Relaxed point defects in LiInTe2 (I-42d)

Each is one defect in a periodic cell, named by the atoms that it adds and removes. Nearby atoms may have rearranged, and its site needn't be the most stable one. Unless it was free, the lattice is the bulk crystal's, which may come from another functional.

One interstitial H atom (HIn2Li2Te4, net moment 1 μB), relaxed in r2SCAN with the lattice free:
9
Lattice="-6.6847 0.1367 0.223 0.137 -6.4837 -0.1645 3.1882 -3.1469 6.434" pbc="T T T"
In -3.511 -3.065 0.194
Te -5.186 -4.741 1.735
Te -1.81 -1.363 1.685
Li -0.232 -3.226 3.082
In -3.35 -6.309 3.192
Te 1.875 -8.397 4.342
Te -1.875 -4.614 4.882
H 0.881 -7.26 5.515
Li -3.477 -3.123 6.618
